Relaxed structures: P63/mmc C(0001) on Pbam Ca2SnO4(010)

7 cells of C(0001) on 2 of Ca2SnO4(010), with [1-540] along [001]; the film is strained by +2.1% and +0.6% in the plane and +0.3% along its normal. The learned potential PET-MAD placed the film on the substrate, for up to three pairs of terminations. DFT then relaxed up to 6 Å on each side of the interface, with the rest of the substrate held and the rest of the film rigid, and the same atoms of each slab alone.

The strained slab of P63/mmc C(0001) alone (C56), relaxed in r2SCAN+rVV10:
56
Lattice="-6.5358 0 0 -3.2679 -5.7479 0 0 0 24" pbc="T T F"
C -9.454 -5.323 6.946
C -4.32 -5.049 6.949
C -7.116 -4.501 6.947
C -8.518 -4.229 6.95
C -4.782 -3.682 6.949
C -6.183 -3.405 6.949
C -2.45 -2.862 6.946
C -3.851 -2.583 6.947
C -6.651 -2.04 6.946
C -1.517 -1.765 6.949
C -4.318 -1.216 6.947
C -5.72 -0.942 6.947
C -1.983 -0.399 6.948
C -3.384 -0.12 6.947
C -8.034 -5.642 10.347
C -4.296 -5.098 10.342
C -5.698 -4.824 10.347
C -8.498 -4.275 10.344
C -3.364 -4 10.345
C -6.164 -3.457 10.342
C -7.565 -3.179 10.346
C -3.83 -2.633 10.341
C -5.233 -2.359 10.346
C -1.496 -1.813 10.343
C -2.897 -1.537 10.345
C -5.697 -0.992 10.342
C -0.562 -0.717 10.348
C -3.364 -0.171 10.343
C -9.404 -5.321 13.745
C -4.271 -5.046 13.744
C -7.07 -4.5 13.745
C -8.472 -4.225 13.744
C -4.736 -3.679 13.745
C -6.138 -3.404 13.744
C -2.402 -2.857 13.745
C -3.804 -2.582 13.744
C -6.603 -2.036 13.745
C -1.47 -1.761 13.744
C -4.269 -1.215 13.745
C -5.671 -0.94 13.744
C -1.935 -0.394 13.745
C -3.337 -0.119 13.744
C -8.04 -5.598 17.256
C -4.303 -5.051 17.256
C -5.705 -4.776 17.256
C -8.505 -4.23 17.256
C -3.371 -3.955 17.256
C -6.17 -3.409 17.256
C -7.573 -3.134 17.256
C -3.836 -2.588 17.256
C -5.238 -2.313 17.256
C -1.502 -1.767 17.256
C -2.904 -1.492 17.256
C -5.704 -0.946 17.256
C -0.57 -0.671 17.256
C -3.369 -0.124 17.256

The interface (C56Ca16O32Sn8), relaxed in r2SCAN+rVV10:
112
Lattice="-6.5358 0 0 -3.2679 -5.7479 0 0 0 44.8" pbc="T T F"
O -8.17 -5.042 6.807
O -4.902 -5.042 6.807
Ca -6.535 -3.573 6.81
Ca -3.267 -3.573 6.81
O -4.902 -2.159 7.787
O -1.634 -2.159 7.787
Ca -6.535 -0.454 7.935
Ca -3.267 -0.454 7.935
O -6.537 -4.192 9.256
O -3.269 -4.192 9.256
Sn -8.17 -2.888 9.692
Sn -4.902 -2.888 9.692
O -6.536 -1.583 10.166
O -3.268 -1.583 10.166
Ca -6.536 -5.345 11.448
Ca -3.268 -5.345 11.448
O -8.17 -3.66 11.56
O -4.902 -3.66 11.56
O -4.902 -0.786 12.659
O -1.634 -0.786 12.659
Ca -6.536 -2.471 12.771
Ca -3.268 -2.471 12.771
O -6.536 -4.443 14.055
O -3.268 -4.443 14.055
Sn -4.902 0 14.53
Sn -1.634 0 14.53
O -6.536 -1.305 15.005
O -3.268 -1.305 15.005
Ca -6.536 -3.277 16.289
Ca -3.268 -3.277 16.289
O -8.17 -4.962 16.4
O -4.902 -4.962 16.4
O -4.902 -2.088 17.5
O -1.634 -2.088 17.5
Ca -6.536 -0.403 17.611
Ca -3.268 -0.403 17.611
O -6.536 -4.179 18.895
O -3.268 -4.179 18.895
Sn -4.902 -2.874 19.37
Sn -1.634 -2.874 19.37
O -6.536 -1.569 19.816
O -3.268 -1.569 19.816
Ca -6.537 -5.345 21.07
Ca -3.268 -5.346 21.07
O -8.17 -3.653 21.25
O -4.901 -3.654 21.25
O -4.901 -0.784 22.264
O -1.634 -0.786 22.26
Ca -6.535 -2.471 22.514
Ca -3.268 -2.471 22.513
O -6.534 -4.429 23.737
O -3.268 -4.427 23.741
Sn -8.17 -5.718 24.098
Sn -4.9 -5.721 24.093
O -6.535 -1.127 24.634
O -3.268 -1.124 24.641
C -8.909 -5.652 27.506
C -3.775 -5.374 27.509
C -6.573 -4.83 27.509
C -7.977 -4.553 27.495
C -4.238 -4.005 27.507
C -5.642 -3.729 27.507
C -1.905 -3.182 27.503
C -3.306 -2.906 27.507
C -6.106 -2.363 27.513
C -7.506 -2.088 27.512
C -3.774 -1.543 27.529
C -5.172 -1.27 27.519
C -1.44 -0.723 27.515
C -2.84 -0.449 27.532
C -3.755 -5.452 30.883
C -5.157 -5.176 30.883
C -7.955 -4.63 30.882
C -2.822 -4.355 30.882
C -5.623 -3.81 30.883
C -7.023 -3.534 30.882
C -3.29 -2.989 30.882
C -4.691 -2.713 30.882
C -7.49 -2.169 30.881
C -2.356 -1.892 30.884
C -5.157 -1.347 30.883
C -6.558 -1.072 30.883
C -2.822 -0.525 30.884
C -4.224 -0.249 30.883
C -8.893 -5.629 34.219
C -3.759 -5.354 34.219
C -6.559 -4.808 34.219
C -7.961 -4.533 34.219
C -4.225 -3.986 34.219
C -5.627 -3.712 34.219
C -1.89 -3.165 34.219
C -3.293 -2.89 34.219
C -6.092 -2.344 34.219
C -7.494 -2.069 34.219
C -3.758 -1.523 34.219
C -5.16 -1.248 34.219
C -1.423 -0.702 34.219
C -2.826 -0.427 34.219
C -3.792 -5.359 37.731
C -5.194 -5.084 37.73
C -7.993 -4.538 37.731
C -2.86 -4.263 37.73
C -5.659 -3.717 37.731
C -7.061 -3.442 37.73
C -3.325 -2.896 37.731
C -4.727 -2.621 37.73
C -7.526 -2.075 37.731
C -2.393 -1.8 37.73
C -5.192 -1.254 37.731
C -6.595 -0.979 37.73
C -2.858 -0.433 37.731
C -4.26 -0.158 37.73

The interface (C56Ca16O32Sn8), relaxed in r2SCAN+rVV10:
112
Lattice="-6.5358 0 0 -3.2679 -5.7479 0 0 0 44.8" pbc="T T F"
O -6.536 -4.664 6.765
O -3.268 -4.664 6.765
Sn -4.903 -0.036 7.377
Sn -1.635 -0.036 7.377
O -6.536 -1.327 7.744
O -3.268 -1.327 7.744
Ca -6.536 -3.281 8.947
Ca -3.268 -3.281 8.947
O -8.171 -4.953 9.201
O -4.904 -4.953 9.201
O -4.904 -2.093 10.213
O -1.636 -2.093 10.213
Ca -6.537 -0.406 10.399
Ca -3.269 -0.406 10.399
O -6.536 -4.179 11.645
O -3.268 -4.179 11.645
Sn -4.902 -2.874 12.087
Sn -1.634 -2.874 12.087
O -6.536 -1.569 12.562
O -3.268 -1.569 12.562
Ca -6.536 -5.345 13.845
Ca -3.268 -5.345 13.845
O -8.17 -3.66 13.957
O -4.902 -3.66 13.957
O -4.902 -0.786 15.056
O -1.634 -0.786 15.056
Ca -6.536 -2.471 15.168
Ca -3.268 -2.471 15.168
O -6.536 -4.443 16.452
O -3.268 -4.443 16.452
Sn -4.902 0 16.927
Sn -1.634 0 16.927
O -6.536 -1.305 17.402
O -3.268 -1.305 17.402
Ca -6.536 -3.277 18.686
Ca -3.268 -3.277 18.686
O -8.17 -4.962 18.797
O -4.902 -4.962 18.797
O -4.899 -2.09 19.883
O -1.631 -2.09 19.882
Ca -6.534 -0.403 20.001
Ca -3.266 -0.402 20.001
O -6.53 -4.165 21.294
O -3.264 -4.166 21.293
Sn -4.895 -2.859 21.757
Sn -1.629 -2.86 21.756
O -6.53 -1.561 22.2
O -3.261 -1.562 22.2
Ca -6.527 -5.295 23.502
Ca -3.259 -5.292 23.499
O -8.162 -3.583 23.671
O -4.892 -3.583 23.672
Ca -6.523 -2.186 24.629
Ca -3.256 -2.186 24.648
O -4.89 -0.693 24.625
O -1.623 -0.69 24.629
C -7.005 -5.512 27.577
C -8.405 -5.236 27.574
C -4.671 -4.694 27.572
C -6.071 -4.419 27.573
C -2.336 -3.872 27.566
C -3.74 -3.598 27.568
C -6.535 -3.048 27.57
C -7.94 -2.773 27.57
C -4.201 -2.228 27.574
C -5.605 -1.949 27.577
C -1.867 -1.405 27.579
C -3.269 -1.129 27.584
C -6.071 -0.582 27.579
C -0.934 -0.307 27.581
C -8.352 -5.225 30.93
C -3.216 -4.943 30.931
C -6.017 -4.405 30.928
C -7.418 -4.129 30.93
C -3.68 -3.576 30.93
C -5.084 -3.308 30.93
C -7.882 -2.762 30.93
C -2.746 -2.48 30.931
C -5.55 -1.941 30.93
C -6.951 -1.664 30.932
C -3.217 -1.115 30.931
C -4.619 -0.843 30.931
C -0.876 -0.296 30.93
C -2.278 -0.022 30.931
C -6.931 -5.372 34.275
C -8.333 -5.097 34.275
C -4.596 -4.551 34.275
C -5.999 -4.276 34.275
C -2.262 -3.73 34.275
C -3.664 -3.455 34.275
C -6.464 -2.909 34.275
C -7.866 -2.634 34.275
C -4.13 -2.088 34.275
C -5.532 -1.813 34.275
C -1.795 -1.267 34.275
C -3.198 -0.992 34.275
C -5.997 -0.446 34.275
C -0.863 -0.171 34.275
C -5.566 -5.649 37.787
C -8.365 -5.103 37.787
C -3.232 -4.828 37.787
C -6.031 -4.282 37.787
C -7.433 -4.007 37.787
C -3.697 -3.461 37.787
C -5.099 -3.186 37.787
C -7.898 -2.639 37.787
C -2.765 -2.365 37.787
C -5.564 -1.818 37.787
C -6.966 -1.543 37.787
C -3.23 -0.997 37.787
C -4.632 -0.722 37.787
C -0.896 -0.176 37.787
